Relaxed surfaces of RuSc17Mo2SbO36 (P1)

Miller indices refer to the conventional cell with roughly a = 9.2 Å, b = 9.2 Å, c = 8.7 Å, alpha = 90.2°, beta = 89.7°, gamma = 119.6°. A slab's termination, or an adsorbate's site, needn't be the most stable one. Unless it was free, the lattice is the bulk crystal's, which may come from another functional.

A (001) slab (4 Mo, 72 O, 2 Ru, 2 Sb and 34 Sc atoms), relaxed in r2SCAN with the first 50 atoms held:
114
Lattice="9.2356 0 0 4.67 7.9894 0 0 0 31.5261" pbc="T T F"
O 3.875 4.385 11.94
O 3.505 1.119 11.966
O 6.537 2.466 11.963
O 9.841 3.722 12.413
O 7.558 5.744 12.365
O 10.368 6.618 12.453
O 6.289 7.833 13.197
O 8.611 1.465 13.294
O 12.997 6.698 13.283
O 5.401 0.942 13.806
O 2.765 2.863 13.78
O 5.786 4.228 13.773
Sc 3.303 0.933 14.093
Sc 6.784 2.415 14.072
Sc 3.808 4.638 14.059
Mo 13.889 7.987 14.332
Sc 10.121 3.321 14.538
Sc 10.576 7.054 14.546
Sc 7.128 5.598 14.57
O 8.162 3.801 14.832
O 11.166 5.132 14.838
O 8.514 7.054 14.845
O 1.051 1.258 15.342
O 7.681 0.188 15.373
O 5.356 6.547 15.382
O 4.032 4.12 16.144
O 3.645 1.358 16.213
O 6.256 2.466 16.182
O 10.071 3.57 16.671
O 7.415 5.523 16.698
O 10.414 6.891 16.695
Sc 8.011 3.593 16.989
Sc 11.442 5.061 16.979
Sc 8.461 7.325 16.991
Mo 4.66 2.67 17.22
Sc 1.4 1.698 17.446
Sc 7.123 0.285 17.481
Sc 5.526 5.998 17.486
O 12.8 6.451 17.732
O 8.546 1.728 17.758
O 6.611 7.748 17.864
O 5.313 1.237 18.276
O 3.045 2.843 18.264
O 5.556 3.975 18.271
O 10.91 5.123 19.034
O 8.195 4.047 19.081
O 8.667 7.011 19.142
O 7.389 0.219 19.581
O 1.199 1.374 19.625
O 5.419 6.299 19.589
O 6.255 2.415 7.496
O 3.976 4.134 7.465
O 3.506 1.366 7.589
O 9.981 3.606 7.952
O 7.473 5.602 7.988
O 10.412 6.807 7.965
Mo 4.642 2.669 8.276
Sc 7.998 3.667 8.374
Sc 11.374 5.033 8.37
Sc 8.523 7.354 8.418
Sc 7.011 0.284 8.827
Sc 1.456 1.803 8.842
Sc 5.582 5.927 8.872
O 8.511 1.696 9.015
O 12.846 6.468 8.965
O 6.567 7.777 9.159
O 5.24 1.134 9.539
O 5.603 3.949 9.538
O 2.973 2.931 9.581
O 8.214 4.027 10.396
O 10.895 5.181 10.357
O 8.624 6.987 10.47
O 7.36 0.204 10.873
O 1.171 1.383 10.942
O 5.415 6.276 10.897
Sc 8.43 1.999 11.192
Sc 12.554 6.267 11.187
Ru 6.862 7.63 11.296
Sb 9.274 5.332 11.449
Sc 5.451 0.666 11.61
Sc 2.515 2.919 11.617
Sc 5.95 4.362 11.597
Sc 8.485 1.99 19.929
Sc 12.559 6.303 19.918
Ru 6.887 7.614 20
Sb 9.288 5.332 20.071
Sc 2.522 2.901 20.335
Sc 5.964 4.411 20.317
Sc 5.506 0.67 20.354
O 3.865 4.411 20.64
O 3.54 1.114 20.662
O 6.565 2.489 20.651
O 7.574 5.7 21.033
O 9.893 3.728 21.084
O 10.337 6.639 21.133
O 6.393 7.756 21.912
O 8.62 1.485 22.008
O 12.87 6.735 22.028
O 2.824 2.844 22.521
O 5.734 4.224 22.504
O 5.447 0.991 22.552
Sc 3.298 0.859 22.707
Sc 6.875 2.456 22.678
Sc 3.756 4.737 22.679
Sc 10.066 3.345 23.124
Sc 7.17 5.694 23.113
Sc 10.613 6.987 23.15
Mo 9.166 0.021 23.283
O 8.154 3.918 23.496
O 11.104 5.066 23.562
O 8.61 7.039 23.566
O 1.062 1.294 23.964
O 5.36 6.516 23.998
O 7.624 0.212 24.157

A (001) slab (4 Mo, 72 O, 2 Ru, 2 Sb and 34 Sc atoms), relaxed in r2SCAN with the first 50 atoms held:
114
Lattice="9.2356 0 0 4.67 7.9894 0 0 0 31.5294" pbc="T T F"
O 8.162 3.801 11.941
O 11.166 5.132 11.947
O 8.514 7.054 11.955
O 7.681 0.188 12.482
O 1.051 1.258 12.451
O 5.356 6.547 12.492
O 3.645 1.358 13.322
O 6.256 2.466 13.291
O 4.032 4.12 13.253
O 10.071 3.57 13.78
O 7.415 5.523 13.808
O 10.414 6.891 13.804
Sc 8.011 3.593 14.099
Sc 11.442 5.061 14.088
Sc 8.461 7.325 14.101
Mo 4.66 2.67 14.33
Sc 7.123 0.285 14.591
Sc 1.4 1.698 14.556
Sc 5.526 5.998 14.595
O 12.8 6.451 14.841
O 8.546 1.728 14.867
O 6.611 7.748 14.974
O 5.313 1.237 15.386
O 3.045 2.843 15.373
O 5.556 3.975 15.38
O 10.91 5.123 16.144
O 8.195 4.047 16.19
O 8.667 7.011 16.251
O 7.389 0.219 16.69
O 1.199 1.374 16.734
O 5.419 6.299 16.698
Sc 8.46 2.022 17.014
Sc 12.548 6.27 17.001
Ru 6.888 7.628 17.093
Sb 9.291 5.336 17.219
Sc 2.512 2.923 17.446
Sc 5.995 4.408 17.434
Sc 5.491 0.654 17.464
O 3.897 4.389 17.743
O 3.527 1.123 17.769
O 6.559 2.47 17.766
O 9.863 3.727 18.216
O 7.579 5.748 18.168
O 10.389 6.622 18.256
O 6.311 7.838 19
O 8.633 1.469 19.097
O 13.019 6.702 19.086
O 5.423 0.947 19.609
O 2.786 2.867 19.583
O 5.807 4.232 19.576
O 8.037 3.999 7.624
O 10.998 4.985 7.562
O 8.554 7.118 7.659
O 7.39 0.234 7.951
O 1.189 1.282 8.015
O 5.411 6.344 8.024
Sc 8.444 1.959 8.361
Sb 9.275 5.299 8.441
Sc 12.554 6.294 8.352
Ru 6.887 7.603 8.511
Sc 6.095 4.482 8.748
Sc 5.503 0.583 8.808
Sc 2.398 2.967 8.768
O 3.544 1.208 9.05
O 6.458 2.447 9.032
O 3.943 4.32 8.969
O 7.602 5.747 9.547
O 9.816 3.701 9.556
O 10.367 6.605 9.554
O 6.296 7.882 10.34
O 8.557 1.448 10.398
O 12.998 6.673 10.398
O 5.423 0.918 10.91
O 2.747 2.876 10.869
O 5.8 4.248 10.862
Sc 6.773 2.426 11.149
Sc 3.82 4.628 11.126
Sc 3.336 0.95 11.169
Mo 9.227 0.002 11.476
Sc 10.116 3.344 11.639
Sc 10.573 7.031 11.643
Sc 7.15 5.595 11.675
Sc 3.348 0.973 19.944
Sc 6.771 2.414 19.913
Sc 3.855 4.613 19.901
Mo 0.022 0.005 20.063
Sc 10.159 3.356 20.351
Sc 7.159 5.584 20.384
Sc 10.592 7.064 20.365
O 8.186 3.78 20.637
O 11.222 5.153 20.649
O 8.517 7.064 20.654
O 1.023 1.325 21.118
O 7.697 0.133 21.154
O 5.439 6.583 21.167
O 3.597 1.381 22.026
O 6.323 2.393 22.003
O 4.135 4.24 21.979
O 10.099 3.655 22.519
O 7.475 5.483 22.549
O 10.393 6.867 22.541
Sc 7.972 3.493 22.7
Sc 11.599 5.068 22.709
Sc 8.422 7.41 22.719
Sc 1.425 1.68 23.123
Sc 7.181 0.323 23.167
Sc 5.504 6.037 23.171
Mo 4.701 2.694 23.288
O 8.622 1.701 23.555
O 12.815 6.544 23.584
O 6.554 7.746 23.609
O 3.06 2.97 24.017
O 5.294 1.167 24.06
O 5.716 3.978 24.054
